Relaxed structures from a DFT study of Ga(NMe2)3 adsorbed on bare β-Ga2O3(010)

They can include metastable forms and reference structures, such as a clean host or a free molecule. Learned potentials proposed many of the starting structures, and made any amorphous part.

A slab (C6Ga49H18N3O72), relaxed in r2SCAN+rVV10 with the first 40 atoms held:
148
Lattice="11.595 0 0 -2.9132 11.8541 0 0 0 32" pbc="T T F"
O 1.456 0.069 5.014
O 7.253 0.069 5.014
O 1.499 3.641 5.036
O 7.296 3.641 5.036
O 4.134 3.983 5
O 9.931 3.983 5
O -1.263 7.878 5.001
O 4.535 7.878 5.001
O 1.372 8.219 5.035
O 7.17 8.219 5.035
O 1.415 11.791 5.014
O 7.213 11.791 5.014
Ga 1.415 1.8 5.404
Ga 7.213 1.8 5.404
Ga -0.049 4.481 5.366
Ga 5.748 4.481 5.366
Ga 2.92 7.38 5.366
Ga 8.718 7.38 5.366
Ga 1.456 10.06 5.404
Ga 7.253 10.06 5.404
Ga 4.34 0.983 6.488
Ga 10.137 0.983 6.488
Ga 3.006 4.064 6.47
Ga 8.803 4.064 6.47
Ga -0.135 7.796 6.471
Ga 5.663 7.796 6.471
Ga -1.469 10.877 6.488
Ga 4.329 10.877 6.488
O 0.099 5.854 6.574
O 5.896 5.854 6.574
O 2.772 6.006 6.574
O 8.57 6.006 6.574
O 0.068 2.008 6.723
O 5.866 2.008 6.723
O 2.818 2.07 6.684
O 8.616 2.07 6.684
O 0.053 9.79 6.684
O 5.85 9.79 6.684
O 2.803 9.852 6.723
O 8.6 9.852 6.723
O 4.187 4.062 8.046
O 4.484 7.793 8.045
O 1.491 0.002 8.084
O 4.297 0.029 8.124
O 10.086 0.006 8.084
O 1.557 3.875 8.122
O 7.363 3.869 8.13
O 9.991 4.071 8.06
O -1.317 7.786 8.058
O 1.311 7.986 8.125
O 7.113 7.984 8.117
O 4.378 11.84 8.117
Ga 1.329 1.904 8.243
Ga 7.115 1.889 8.237
Ga 0.013 4.931 8.198
Ga 5.806 4.905 8.181
Ga 8.66 6.936 8.195
Ga 2.865 6.95 8.187
Ga 7.342 9.954 8.244
Ga 1.547 9.973 8.251
Ga 3.001 4.019 9.53
Ga 8.809 4.027 9.543
Ga 5.671 7.837 9.529
Ga -0.127 7.85 9.542
Ga 10.122 1.007 9.593
O 0.103 9.797 9.65
Ga -1.444 10.842 9.589
Ga 4.314 1.002 9.684
O 0.146 1.852 9.741
O 5.929 1.875 9.741
O 2.764 2.044 9.674
O 8.565 2.063 9.672
O 0.017 5.938 9.717
O 2.809 5.922 9.682
O 5.87 5.933 9.671
O 8.655 5.93 9.714
O 5.909 9.81 9.671
O 2.744 9.992 9.735
O 8.524 10.007 9.739
Ga 4.36 10.851 9.669
O 4.273 3.973 11.024
O 4.411 7.864 11.018
O 1.505 3.866 11.085
O 7.284 3.873 11.135
O 10.05 3.905 11.095
O -1.379 7.974 11.09
O 1.391 7.993 11.127
O 7.166 7.988 11.082
O 10.018 0.093 11.22
O -1.337 11.753 11.223
O 4.264 0.029 11.291
Ga 1.351 1.856 11.323
Ga 7.116 1.894 11.259
Ga -0.01 4.936 11.307
Ga 5.778 4.997 11.278
Ga 2.892 6.869 11.295
Ga 8.689 6.935 11.302
Ga 7.325 9.987 11.327
O 4.435 11.835 11.257
Ga 1.681 9.954 11.354
Ga 2.937 4.103 12.337
Ga 5.731 7.751 12.345
Ga 10.176 1.506 12.373
Ga 8.692 4.165 12.396
Ga -0.016 7.71 12.388
Ga -1.483 10.318 12.364
O 2.838 2.277 12.657
O 5.856 9.561 12.684
Ga 4.398 10.68 12.724
Ga 4.26 1.14 12.754
O 5.962 1.901 12.789
O 0.196 1.962 12.791
O 8.599 2.309 12.759
O 2.875 5.826 12.779
O 8.681 5.896 12.781
O -0.005 5.982 12.784
O 5.804 6.019 12.775
O 0.07 9.532 12.812
O 2.79 9.927 12.806
O 8.483 9.913 12.791
H 6.654 4.205 14.28
H 6.783 11.179 14.302
H 9.234 1.061 14.547
Ga 6.463 1.314 14.504
N 4.686 11.553 14.505
H 1.446 10.532 14.592
N 4.495 0.783 14.688
C 9.021 0.024 14.809
H 8.328 4.116 14.919
H 4.198 2.852 15.105
C 7.254 3.965 15.162
H 3.324 10.056 15.16
H 0.003 11.342 15.218
C 1.099 11.35 15.218
H 2.754 1.838 15.307
C 3.837 1.879 15.443
H 5.03 9.682 15.428
C 4.28 10.478 15.453
N 6.976 2.642 15.663
H 7.015 4.734 15.91
H 6.283 11.798 15.885
H 1.428 11.214 16.254
H 4.08 1.79 16.505
H 4.225 10.864 16.475
H 8.793 2.41 16.759
C 7.698 2.345 16.878
H 7.462 1.341 17.24
H 7.422 3.05 17.676

A slab (C6Ga49H18N3O72), relaxed in r2SCAN+rVV10 with the first 40 atoms held:
148
Lattice="11.595 0 0 -2.9132 11.8541 0 0 0 32" pbc="T T F"
O 1.456 0.069 5.014
O 7.253 0.069 5.014
O 1.499 3.641 5.036
O 7.296 3.641 5.036
O 4.134 3.983 5
O 9.931 3.983 5
O -1.263 7.878 5.001
O 4.535 7.878 5.001
O 1.372 8.219 5.035
O 7.17 8.219 5.035
O 1.415 11.791 5.014
O 7.213 11.791 5.014
Ga 1.415 1.8 5.404
Ga 7.213 1.8 5.404
Ga -0.049 4.481 5.366
Ga 5.748 4.481 5.366
Ga 2.92 7.38 5.366
Ga 8.718 7.38 5.366
Ga 1.456 10.06 5.404
Ga 7.253 10.06 5.404
Ga 4.34 0.983 6.488
Ga 10.137 0.983 6.488
Ga 3.006 4.064 6.47
Ga 8.803 4.064 6.47
Ga -0.135 7.796 6.471
Ga 5.663 7.796 6.471
Ga -1.469 10.877 6.488
Ga 4.329 10.877 6.488
O 0.099 5.854 6.574
O 5.896 5.854 6.574
O 2.772 6.006 6.574
O 8.57 6.006 6.574
O 0.068 2.008 6.723
O 5.866 2.008 6.723
O 2.818 2.07 6.684
O 8.616 2.07 6.684
O 0.053 9.79 6.684
O 5.85 9.79 6.684
O 2.803 9.852 6.723
O 8.6 9.852 6.723
O 1.502 0.024 8.046
O 4.175 4.059 8.045
O 4.487 7.791 8.044
O 4.289 0.018 8.117
O 1.537 3.884 8.116
O 7.354 3.883 8.127
O 9.976 4.103 8.063
O -1.309 7.78 8.101
O 1.306 7.985 8.14
O 7.111 7.979 8.124
O 4.369 11.826 8.139
O 7.187 11.845 8.08
Ga 1.314 1.924 8.242
Ga 0 4.949 8.207
Ga 5.793 4.903 8.185
Ga 8.66 6.924 8.213
Ga 2.867 6.956 8.177
Ga 1.55 9.966 8.207
Ga 7.123 1.885 8.266
Ga 7.342 9.945 8.252
Ga 2.978 4.004 9.525
Ga 8.782 4.018 9.544
Ga 5.668 7.823 9.535
Ga -1.472 10.879 9.529
Ga 10.094 1.024 9.575
O 8.567 2.074 9.616
O 2.764 5.906 9.649
Ga -0.122 7.827 9.6
Ga 4.304 1.027 9.661
O 0.133 1.835 9.731
O 2.746 2.04 9.655
O 5.852 5.92 9.682
O 0.091 9.787 9.653
O 5.898 9.817 9.685
O 2.752 9.958 9.696
O 8.536 9.966 9.747
Ga 4.351 10.876 9.722
O 5.924 1.869 9.754
O -0.019 5.933 9.751
O 8.668 5.953 9.763
O 4.231 3.984 11.018
O 4.364 7.849 10.99
O 1.477 3.823 11.07
O 7.225 3.851 11.149
O 10.005 3.874 11.085
O 7.12 7.976 11.093
Ga 1.547 9.979 11.142
O 4.233 0.027 11.231
O 9.948 0.1 11.196
O 1.354 7.957 11.162
O -1.408 11.694 11.182
Ga 1.3 1.798 11.335
Ga -0.043 4.872 11.31
Ga 5.745 4.994 11.305
Ga 2.875 6.823 11.254
O -1.377 8.061 11.3
Ga 7.184 10.007 11.339
O 4.333 11.816 11.345
Ga 6.912 1.891 11.431
Ga 8.669 6.956 11.365
Ga -1.645 10.038 12.05
Ga 2.903 4.051 12.332
Ga 5.668 7.761 12.342
Ga 10.088 1.505 12.37
Ga 8.647 4.145 12.381
Ga 0.145 7.636 12.608
O 5.709 9.577 12.629
O 0.065 9.727 12.599
O 2.777 2.239 12.685
O 2.786 5.794 12.745
Ga 4.217 1.094 12.771
O 0.12 1.945 12.771
O 8.539 2.317 12.787
O -0.098 5.878 12.793
O 8.612 5.868 12.809
O 5.714 6.037 12.79
O 2.655 9.879 12.754
O 8.377 9.877 12.771
O 5.799 1.887 12.885
Ga 4.308 10.772 12.891
H -1.24 11.668 13.847
Ga 1.308 10.023 13.994
N 3.729 -0.001 14.447
N 0.78 8.221 14.545
H 2.699 7.337 14.591
C 2.267 0.122 14.704
H 7.483 1.395 14.702
N 4.313 11.168 14.727
H 2.017 1.169 14.877
H -1.235 8.83 14.884
H 4.314 9.09 15.117
C 7.851 0.522 15.238
H 8.954 0.5 15.159
H 1.397 6.309 15.155
C 1.777 7.333 15.168
H -0.865 7.162 15.345
C -0.476 8.184 15.333
H 5.503 0.454 15.485
H 5.865 9.874 15.45
C 4.774 10.011 15.489
C 4.436 0.616 15.597
H 4.218 1.686 15.627
H -0.931 11.384 15.579
H 1.972 7.639 16.201
H 7.624 0.637 16.309
H -0.305 8.505 16.366
H 4.088 0.167 16.533
H 4.486 10.122 16.543
